Relaxed structures from a DFT study of CHCCHCHCHC adsorbed on Ru/Si-terminated CsCl-type RuSi(110)

They can include metastable forms and reference structures, such as a clean host or a free molecule. Learned potentials proposed many of the starting structures, and made any amorphous part.

A slab (C6H4Ru32Si32), relaxed in rev-vdW-DF2 with the first 32 atoms held:
74
Lattice="10.1525 0 0 -3.3842 9.5719 0 0 0 22.5" pbc="T T F"
Ru 0.846 1.196 6
Si 3.384 1.196 6
Ru 5.922 1.196 6
Si 8.46 1.196 6
Si 0 3.59 6
Ru 2.538 3.59 6
Si 5.076 3.59 6
Ru 7.614 3.59 6
Ru -0.846 5.982 6
Si 1.692 5.982 6
Ru 4.23 5.982 6
Si 6.768 5.982 6
Si -1.692 8.375 6
Ru 0.846 8.375 6
Si 3.384 8.375 6
Ru 5.922 8.375 6
Si 0 0 8.072
Ru 2.538 0 8.072
Si 5.076 0 8.072
Ru 7.614 0 8.072
Ru -0.846 2.393 8.072
Si 1.692 2.393 8.072
Ru 4.23 2.393 8.072
Si 6.768 2.393 8.072
Si -1.692 4.786 8.072
Ru 0.846 4.786 8.072
Si 3.384 4.786 8.072
Ru 5.922 4.786 8.072
Ru -2.538 7.179 8.072
Si 0 7.179 8.072
Ru 2.538 7.179 8.072
Si 5.076 7.179 8.072
Ru 5.901 1.236 10.072
Ru 2.59 3.632 10.064
Ru 7.604 3.622 10.082
Ru -0.826 5.976 10.078
Ru 4.254 6.038 10.063
Ru 0.863 8.383 10.066
Si 3.364 8.372 10.141
Ru 5.959 8.419 10.146
Ru 0.904 1.217 10.208
Si 3.374 1.184 10.229
Si 8.419 1.201 10.15
Si 0.007 3.564 10.194
Si 5.087 3.6 10.163
Si 1.679 5.972 10.165
Si 6.767 5.986 10.174
Si -1.69 8.357 10.176
Ru 4.297 2.38 12.149
Ru 9.2 2.382 12.112
Ru 0.797 4.764 12.128
Ru 5.853 4.823 12.108
Ru -2.458 7.076 12.126
Ru 2.532 7.146 12.1
Ru 4.109 9.545 12.096
Si 3.348 4.833 12.162
Si 5.062 7.183 12.248
Ru -0.727 9.373 12.185
Si 6.732 2.386 12.28
Si 8.425 4.758 12.269
Si 0.039 7.048 12.265
Si 1.667 9.557 12.256
Si 6.451 9.569 12.306
Si 1.4 2.142 12.706
C 2.661 3.407 13.249
C -2.425 9.152 13.617
C 1.692 0.756 13.958
C 3.525 3.087 14.349
H -2.464 8.318 14.338
H 4.238 3.858 14.665
C 2.59 0.88 15.066
C 3.426 1.959 15.229
H 2.639 0.055 15.786
H 4.127 1.947 16.068

A slab (C6H4Ru32Si32), relaxed in rev-vdW-DF2 with the first 32 atoms held:
74
Lattice="10.1525 0 0 -3.3842 9.5719 0 0 0 22.5" pbc="T T F"
Ru 0.846 1.196 6
Si 3.384 1.196 6
Ru 5.922 1.196 6
Si 8.46 1.196 6
Si 0 3.59 6
Ru 2.538 3.59 6
Si 5.076 3.59 6
Ru 7.614 3.59 6
Ru -0.846 5.982 6
Si 1.692 5.982 6
Ru 4.23 5.982 6
Si 6.768 5.982 6
Si -1.692 8.375 6
Ru 0.846 8.375 6
Si 3.384 8.375 6
Ru 5.922 8.375 6
Si 0 0 8.072
Ru 2.538 0 8.072
Si 5.076 0 8.072
Ru 7.614 0 8.072
Ru -0.846 2.393 8.072
Si 1.692 2.393 8.072
Ru 4.23 2.393 8.072
Si 6.768 2.393 8.072
Si -1.692 4.786 8.072
Ru 0.846 4.786 8.072
Si 3.384 4.786 8.072
Ru 5.922 4.786 8.072
Ru -2.538 7.179 8.072
Si 0 7.179 8.072
Ru 2.538 7.179 8.072
Si 5.076 7.179 8.072
Ru 0.834 1.193 10.104
Si 3.383 1.176 10.135
Ru 5.938 1.212 10.143
Ru 2.524 3.6 10.068
Ru -0.841 5.958 10.138
Si 1.712 6.033 10.109
Ru 4.231 5.986 10.083
Ru 0.845 8.382 10.069
Ru 5.932 8.37 10.071
Si 8.489 1.16 10.169
Si 0.007 3.586 10.207
Si 5.061 3.591 10.169
Ru 7.617 3.584 10.208
Si 6.753 6.001 10.189
Si -1.687 8.371 10.17
Si 3.39 8.374 10.163
Ru 4.16 2.454 12.129
Ru -2.555 7.235 12.123
Ru 2.499 7.208 12.1
Ru -0.805 9.547 12.109
Ru 4.27 9.499 12.118
Si 1.778 2.309 12.231
Ru -0.669 2.422 12.236
Ru 0.907 4.732 12.17
Ru 5.741 4.845 12.184
Si 3.282 4.853 12.241
Si 0.021 0.042 12.311
Si 5.093 0.049 12.269
Si 7.02 2.215 12.261
Si 8.225 4.885 12.312
Si -0.014 7.127 12.276
Si 5.063 7.171 12.321
C 5.758 3.022 13.309
C 0.058 3.836 13.817
C -1.33 4.009 13.911
C 5.704 3.885 14.42
H 0.63 3.493 14.691
H 4.706 4.12 14.808
C 8.116 3.964 15.168
C 6.774 4.067 15.373
H -1.392 3.983 16.054
H 6.443 4.255 16.4

A slab (C6H4Ru32Si32), relaxed in rev-vdW-DF2 with the first 32 atoms held:
74
Lattice="10.1525 0 0 -3.3842 9.5719 0 0 0 22.5" pbc="T T F"
Ru 0.846 1.196 6
Si 3.384 1.196 6
Ru 5.922 1.196 6
Si 8.46 1.196 6
Si 0 3.59 6
Ru 2.538 3.59 6
Si 5.076 3.59 6
Ru 7.614 3.59 6
Ru -0.846 5.982 6
Si 1.692 5.982 6
Ru 4.23 5.982 6
Si 6.768 5.982 6
Si -1.692 8.375 6
Ru 0.846 8.375 6
Si 3.384 8.375 6
Ru 5.922 8.375 6
Si 0 0 8.072
Ru 2.538 0 8.072
Si 5.076 0 8.072
Ru 7.614 0 8.072
Ru -0.846 2.393 8.072
Si 1.692 2.393 8.072
Ru 4.23 2.393 8.072
Si 6.768 2.393 8.072
Si -1.692 4.786 8.072
Ru 0.846 4.786 8.072
Si 3.384 4.786 8.072
Ru 5.922 4.786 8.072
Ru -2.538 7.179 8.072
Si 0 7.179 8.072
Ru 2.538 7.179 8.072
Si 5.076 7.179 8.072
Ru 0.88 1.175 10.076
Ru 5.922 1.208 10.09
Ru 2.557 3.575 10.076
Ru 7.598 3.611 10.14
Ru 4.226 5.976 10.1
Ru 0.81 8.394 10.105
Ru 5.919 8.352 10.083
Si 3.398 1.21 10.186
Si 8.464 1.176 10.157
Si 0.039 3.565 10.155
Si 5.074 3.602 10.191
Ru -0.894 5.984 10.168
Si 1.701 5.99 10.164
Si 6.746 5.966 10.156
Si -1.692 8.388 10.191
Si 3.367 8.388 10.186
Ru 7.603 0.028 12.127
Ru 9.334 2.313 12.083
Ru 4.255 2.416 12.13
Ru 0.947 4.769 12.106
Ru 2.494 7.192 12.125
Si 1.708 2.384 12.184
Si 6.781 2.433 12.225
Ru 5.839 4.923 12.203
Si -0.011 7.125 12.234
Si 4.982 7.275 12.219
Ru 7.532 7.279 12.244
Ru -0.888 9.527 12.208
Si 5.052 0.007 12.26
Si -1.431 4.591 12.274
Si 3.409 4.841 12.346
Si 10.098 0.046 12.558
C 7.554 5.518 13.311
C -2.087 9.419 14.019
C -2.699 8.166 14.126
C 6.806 5.261 14.469
H 1.415 0.532 14.871
H 6.799 4.247 14.885
C 6.752 7.625 15.244
C 6.374 6.308 15.354
H 6.52 8.304 16.072
H 5.816 6.003 16.242

A slab (C6H4Ru32Si32), relaxed in rev-vdW-DF2 with the first 32 atoms held:
74
Lattice="10.1525 0 0 -3.3842 9.5719 0 0 0 22.5" pbc="T T F"
Ru 0.846 1.196 6
Si 3.384 1.196 6
Ru 5.922 1.196 6
Si 8.46 1.196 6
Si 0 3.59 6
Ru 2.538 3.59 6
Si 5.076 3.59 6
Ru 7.614 3.59 6
Ru -0.846 5.982 6
Si 1.692 5.982 6
Ru 4.23 5.982 6
Si 6.768 5.982 6
Si -1.692 8.375 6
Ru 0.846 8.375 6
Si 3.384 8.375 6
Ru 5.922 8.375 6
Si 0 0 8.072
Ru 2.538 0 8.072
Si 5.076 0 8.072
Ru 7.614 0 8.072
Ru -0.846 2.393 8.072
Si 1.692 2.393 8.072
Ru 4.23 2.393 8.072
Si 6.768 2.393 8.072
Si -1.692 4.786 8.072
Ru 0.846 4.786 8.072
Si 3.384 4.786 8.072
Ru 5.922 4.786 8.072
Ru -2.538 7.179 8.072
Si 0 7.179 8.072
Ru 2.538 7.179 8.072
Si 5.076 7.179 8.072
Ru 0.846 1.19 10.069
Ru 5.913 1.202 10.071
Si -0.02 3.538 10.108
Ru 2.533 3.614 10.138
Ru 7.613 3.585 10.083
Ru -0.832 5.971 10.068
Si -1.691 8.396 10.135
Ru 0.859 8.379 10.104
Ru 5.907 8.359 10.143
Si 3.379 1.201 10.17
Si 8.455 1.197 10.164
Si 5.091 3.571 10.19
Si 1.685 5.985 10.207
Ru 4.227 5.987 10.208
Si 6.784 5.982 10.169
Si 3.356 8.412 10.169
Ru 2.497 0.025 12.109
Ru 7.575 0.072 12.118
Ru 4.247 2.337 12.123
Ru -0.806 2.364 12.099
Ru -2.468 7.118 12.129
Si -1.589 4.72 12.241
Ru 6.104 4.727 12.184
Ru 0.786 4.839 12.169
Ru 2.362 7.149 12.237
Si -0.085 7.263 12.23
Si 1.706 2.446 12.277
Si 6.782 2.4 12.32
Si 3.621 4.687 12.315
Si 4.826 7.357 12.261
Si 1.671 9.53 12.311
Si 6.753 9.523 12.269
C 6.087 6.548 13.309
C 1.634 5.734 13.817
C 3.023 5.564 13.912
C 6.141 5.692 14.425
H 1.06 6.077 14.689
H 7.139 5.458 14.813
C 3.729 5.615 15.169
C 5.071 5.513 15.377
H 3.083 5.601 16.055
H 5.399 5.329 16.405

A slab (C6H4Ru32Si32), relaxed in rev-vdW-DF2 with the first 32 atoms held:
74
Lattice="10.1525 0 0 -3.3842 9.5719 0 0 0 22.5" pbc="T T F"
Ru 0.846 1.196 6
Si 3.384 1.196 6
Ru 5.922 1.196 6
Si 8.46 1.196 6
Si 0 3.59 6
Ru 2.538 3.59 6
Si 5.076 3.59 6
Ru 7.614 3.59 6
Ru -0.846 5.982 6
Si 1.692 5.982 6
Ru 4.23 5.982 6
Si 6.768 5.982 6
Si -1.692 8.375 6
Ru 0.846 8.375 6
Si 3.384 8.375 6
Ru 5.922 8.375 6
Si 0 0 8.072
Ru 2.538 0 8.072
Si 5.076 0 8.072
Ru 7.614 0 8.072
Ru -0.846 2.393 8.072
Si 1.692 2.393 8.072
Ru 4.23 2.393 8.072
Si 6.768 2.393 8.072
Si -1.692 4.786 8.072
Ru 0.846 4.786 8.072
Si 3.384 4.786 8.072
Ru 5.922 4.786 8.072
Ru -2.538 7.179 8.072
Si 0 7.179 8.072
Ru 2.538 7.179 8.072
Si 5.076 7.179 8.072
Ru 0.826 1.228 10.077
Ru 5.909 1.206 10.09
Ru 2.549 3.599 10.118
Ru 7.624 3.609 10.086
Ru 4.236 6.004 10.086
Si -1.742 8.38 10.15
Ru 0.87 8.351 10.133
Ru 5.914 8.402 10.069
Si 3.377 1.196 10.163
Si 8.453 1.2 10.16
Si -0.001 3.59 10.208
Si 5.097 3.568 10.197
Ru -0.778 5.958 10.186
Si 1.706 5.983 10.195
Si 6.752 5.97 10.152
Si 3.393 8.369 10.183
Ru 7.603 0.021 12.106
Ru 9.251 2.391 12.13
Si 3.52 4.727 12.137
Ru 5.948 4.792 12.127
Ru 7.508 7.141 12.094
Ru -0.901 9.569 12.058
Ru 4.191 2.302 12.159
Ru 2.648 7.1 12.207
Si 1.698 9.525 12.188
Si 6.695 2.393 12.254
Ru 1.055 4.7 12.318
Si -1.632 4.796 12.296
Si -0.275 7.289 12.275
Si 6.731 9.523 12.274
Si 1.53 2.234 12.357
Si 5.079 7.208 12.378
C 0.93 6.457 13.348
C 2.679 2.658 13.824
C 2.222 3.995 13.989
C 1.697 6.936 14.426
H 2.994 2.076 14.701
H 1.534 7.962 14.775
C 2.516 4.709 15.176
C 2.384 6.071 15.33
H 3.015 4.147 15.975
H 2.809 6.53 16.227
